Relaxed structures from a DFT study of gaseous PtF2; name: platinum difluoride

They can include metastable forms and fragments. An ion may have rearranged or come apart. Learned potentials proposed many of the starting structures.

The neutral form of PtF2 (2 F and 1 Pt atoms, triplet), relaxed in ωB97X-D3(BJ):
3
pbc="F F F"
Pt 0 0 0
F -1.561 0.246 0.935
F 1.561 -0.246 -0.935

The cation of PtF2 (2 F and 1 Pt atoms, charge +1, quartet), relaxed in ωB97X-D3(BJ):
3
pbc="F F F"
Pt 0 0 0
F -1.437 0.362 1.002
F 1.437 -0.363 -1.002

The anion of PtF2 (2 F and 1 Pt atoms, charge -1, doublet), relaxed in ωB97X-D3(BJ):
3
pbc="F F F"
Pt 0 0 0
F -1.64 0.289 0.995
F 1.64 -0.289 -0.995
